Relaxed surfaces of YTaC2 (R-3m)

Miller indices refer to the conventional cell with roughly a = 3.3 Å, c = 16.8 Å. A slab's termination, or an adsorbate's site, needn't be the most stable one. Unless it was free, the lattice is the bulk crystal's, which may come from another functional.

A (10-14) slab (8 C, 4 Ta and 4 Y atoms), relaxed in r2SCAN:
16
Lattice="3.2971 0 0 0 6.7622 0 0 0 22.591" pbc="T T F"
Y 1.649 1.912 7.659
C 0 3.837 7.711
C 0 0.081 7.889
Ta 1.649 5.307 7.976
C 1.649 5.376 10.022
Ta 0 0.216 10.108
Y 0 3.502 10.14
C 1.649 1.692 10.191
C 0 0.248 12.4
Ta 1.649 1.724 12.483
Y 1.649 5.2 12.451
C 0 3.326 12.569
Ta 0 3.395 14.615
C 1.649 1.858 14.702
Y 0 0.027 14.932
C 1.649 4.865 14.88

A (10-14) slab with H2O added as an adsorbate (16 C, 2 H, 1 O, 8 Ta and 8 Y atoms), relaxed in r2SCAN with the first 16 atoms held:
35
Lattice="6.5942 0 0 0 6.7622 0 0 0 22.591" pbc="T T F"
Y 1.649 1.912 6.409
Y 4.946 1.912 6.409
C 0 3.837 6.461
C 3.297 3.837 6.461
C 0 0.081 6.639
C 3.297 0.081 6.639
Ta 1.649 5.307 6.726
Ta 4.946 5.307 6.726
C 1.649 5.376 8.772
C 4.946 5.376 8.772
Ta 0 0.216 8.858
Ta 3.297 0.216 8.858
C 1.649 1.692 8.941
C 4.946 1.692 8.941
Y 0 3.502 8.89
Y 3.297 3.502 8.89
C 3.3 0.25 11.143
C 6.591 0.25 11.143
Ta 4.946 1.694 11.206
Y 1.649 5.205 11.241
Y 4.946 5.222 11.223
Ta 1.649 1.698 11.262
C 3.317 3.333 11.311
C 6.574 3.333 11.311
Ta 3.36 3.349 13.327
Ta 6.532 3.349 13.327
C 1.649 1.945 13.363
C 4.946 1.854 13.463
C 1.649 4.856 13.624
C 4.946 4.868 13.643
Y 0.046 0.03 13.865
Y 3.251 0.03 13.865
H 1.649 4.952 14.729
O 1.648 0.154 15.546
H 1.649 0.997 16.008

A (10-14) slab with H2O added as an adsorbate (16 C, 2 H, 1 O, 8 Ta and 8 Y atoms), relaxed in r2SCAN with the first 16 atoms held:
35
Lattice="6.5942 0 0 0 6.7622 0 0 0 22.591" pbc="T T F"
Y 1.649 1.912 6.409
Y 4.946 1.912 6.409
C 0 3.837 6.461
C 3.297 3.837 6.461
C 0 0.081 6.639
C 3.297 0.081 6.639
Ta 1.649 5.307 6.726
Ta 4.946 5.307 6.726
C 1.649 5.376 8.772
C 4.946 5.376 8.772
Ta 0 0.216 8.858
Ta 3.297 0.216 8.858
C 1.649 1.692 8.941
C 4.946 1.692 8.941
Y 0 3.502 8.89
Y 3.297 3.502 8.89
C 0.003 0.248 11.155
C 3.294 0.248 11.154
Ta 1.648 1.708 11.239
Ta 4.946 1.716 11.248
Y 1.649 5.203 11.201
Y 4.946 5.207 11.206
C 3.304 3.326 11.315
C 6.588 3.326 11.315
C 1.648 1.891 13.431
Ta 3.301 3.398 13.353
Ta 6.591 3.398 13.352
C 4.946 1.843 13.456
C 1.648 4.839 13.589
C 4.946 4.873 13.642
Y 0.01 6.76 13.755
Y 3.288 6.761 13.756
H 1.651 1.412 14.994
O 1.656 0.583 15.678
H 1.666 0.896 16.588
